Relaxed structures: Fm-3m Pt(111) on R-3m RbDyS2(0001)

9 cells of Pt(111) on 4 of RbDyS2(0001), with [1-10] along [1-210]; the film is strained by −3.2% and −3.2% in the plane and +4.4% along its normal. The learned potential PET-MAD placed the film on the substrate, for up to three pairs of terminations. DFT then relaxed up to 6 Å on each side of the interface, with the rest of the substrate held and the rest of the film rigid, and the same atoms of each slab alone.

The interface (Dy12Pt54Rb12S24), relaxed in r2SCAN+rVV10:
102
Lattice="-8.0826 0 0 4.0413 -6.9997 0 0 0 51.2" pbc="T T F"
Rb -2.047 -3.515 6.858
Rb -4.067 -0.015 6.858
S -4.039 -4.662 8.932
S -0.011 -4.671 8.908
S -6.06 -1.163 8.932
S -2.032 -1.171 8.908
Dy -2.044 -5.844 10.411
Dy 2.032 -5.827 10.369
Dy -4.064 -2.344 10.411
Dy 0.011 -2.327 10.369
S 0.011 -6.99 11.878
S -2.01 -3.49 11.878
S 2.004 -3.507 11.876
S -0.017 -0.007 11.876
Rb -4.041 -4.667 14.187
Rb 0 -4.667 14.187
Rb -6.062 -1.167 14.187
Rb -2.021 -1.167 14.187
S -2.021 -5.833 16.52
S 2.021 -5.833 16.52
S -4.041 -2.333 16.52
S 0 -2.333 16.52
Dy -2.021 -3.5 17.991
Dy 2.021 -3.5 17.991
Dy -4.041 0 17.991
Dy 0 0 17.991
S -4.041 -4.667 19.463
S 0 -4.667 19.463
S -6.062 -1.167 19.463
S -2.021 -1.167 19.463
Rb -2.021 -5.833 21.796
Rb 2.021 -5.833 21.796
Rb -4.041 -2.333 21.796
Rb 0 -2.333 21.796
S -4.03 -6.993 24.112
S -6.05 -3.493 24.112
S -2.031 -3.508 24.107
S -4.052 -0.008 24.107
Dy -4.058 -4.674 25.638
Dy 0.008 -4.661 25.591
Dy -6.078 -1.174 25.637
Dy -2.012 -1.161 25.592
S -2.013 -5.825 27.041
S 2.002 -5.842 27.02
S -4.033 -2.325 27.042
S -0.017 -2.342 27.02
Rb 0.003 -6.995 29.27
Rb -2.007 -3.496 29.271
Pt -1.414 -6.915 32.447
Pt 1.294 -6.914 32.446
Pt 3.982 -6.917 32.417
Pt -0.058 -4.582 32.408
Pt 2.633 -4.582 32.413
Pt 1.289 -2.253 32.413
Pt -4.102 -2.249 32.416
Pt -1.404 -2.244 32.44
Pt -2.758 -4.585 32.453
Pt 0.131 -5.892 34.834
Pt 2.827 -5.889 34.828
Pt -3.911 -3.557 34.836
Pt -1.214 -3.561 34.835
Pt 1.478 -3.556 34.822
Pt -5.256 -1.228 34.837
Pt -2.562 -1.227 34.846
Pt 0.132 -1.223 34.828
Pt -2.562 -5.893 34.852
Pt -3.403 -4.745 37.225
Pt -0.709 -4.746 37.219
Pt 1.985 -4.745 37.212
Pt -4.75 -2.413 37.22
Pt -2.055 -2.413 37.225
Pt 0.638 -2.413 37.212
Pt -6.096 -0.081 37.227
Pt -3.403 -0.079 37.222
Pt -0.709 -0.079 37.215
Pt -2.966 -5.97 39.614
Pt -0.272 -5.97 39.614
Pt 2.422 -5.97 39.614
Pt -4.313 -3.636 39.614
Pt -1.619 -3.636 39.614
Pt 1.075 -3.636 39.614
Pt -5.66 -1.303 39.614
Pt -2.966 -1.303 39.614
Pt -0.272 -1.303 39.614
Pt -4.312 -5.195 41.97
Pt -1.618 -5.195 41.97
Pt 1.076 -5.195 41.97
Pt -5.659 -2.862 41.97
Pt -2.965 -2.862 41.97
Pt -0.271 -2.862 41.97
Pt -7.006 -0.529 41.97
Pt -4.312 -0.529 41.97
Pt -1.618 -0.529 41.97
Pt -1.619 -6.749 44.373
Pt 1.075 -6.749 44.373
Pt 3.77 -6.749 44.373
Pt -2.966 -4.416 44.373
Pt -0.272 -4.416 44.373
Pt 2.423 -4.416 44.373
Pt -4.313 -2.082 44.373
Pt -1.619 -2.082 44.373
Pt 1.075 -2.082 44.373

The strained slab of Fm-3m Pt(111) alone (Pt54), relaxed in r2SCAN+rVV10:
54
Lattice="-8.0826 0 0 4.0413 -6.9997 0 0 0 25.6" pbc="T T F"
Pt -4.013 -6.907 6.834
Pt -1.319 -6.907 6.834
Pt 1.375 -6.907 6.834
Pt -5.361 -4.574 6.834
Pt -2.666 -4.574 6.834
Pt 0.028 -4.573 6.833
Pt -6.708 -2.24 6.833
Pt -4.013 -2.24 6.834
Pt -1.319 -2.24 6.833
Pt -3.156 -5.847 9.251
Pt -0.462 -5.847 9.251
Pt 2.232 -5.847 9.251
Pt -4.503 -3.513 9.251
Pt -1.809 -3.513 9.251
Pt 0.885 -3.513 9.251
Pt -5.851 -1.18 9.251
Pt -3.156 -1.18 9.251
Pt -0.462 -1.18 9.251
Pt -5.077 -4.738 11.629
Pt -2.383 -4.738 11.629
Pt 0.311 -4.738 11.629
Pt -6.425 -2.404 11.629
Pt -3.731 -2.405 11.629
Pt -1.036 -2.404 11.629
Pt -7.772 -0.071 11.629
Pt -5.077 -0.071 11.629
Pt -2.383 -0.071 11.629
Pt -2.811 -6.047 14.012
Pt -0.117 -6.047 14.012
Pt 2.577 -6.047 14.012
Pt -4.158 -3.714 14.012
Pt -1.464 -3.714 14.012
Pt 1.23 -3.714 14.012
Pt -5.505 -1.381 14.012
Pt -2.811 -1.381 14.012
Pt -0.117 -1.381 14.012
Pt -4.157 -5.273 16.369
Pt -1.463 -5.273 16.369
Pt 1.231 -5.273 16.369
Pt -5.505 -2.94 16.369
Pt -2.81 -2.94 16.369
Pt -0.116 -2.94 16.369
Pt -6.852 -0.607 16.369
Pt -4.157 -0.607 16.369
Pt -1.463 -0.607 16.369
Pt -1.464 -6.827 18.771
Pt 1.23 -6.827 18.771
Pt 3.924 -6.827 18.771
Pt -2.811 -4.494 18.771
Pt -0.117 -4.494 18.771
Pt 2.577 -4.494 18.771
Pt -4.158 -2.16 18.771
Pt -1.464 -2.16 18.771
Pt 1.23 -2.16 18.771
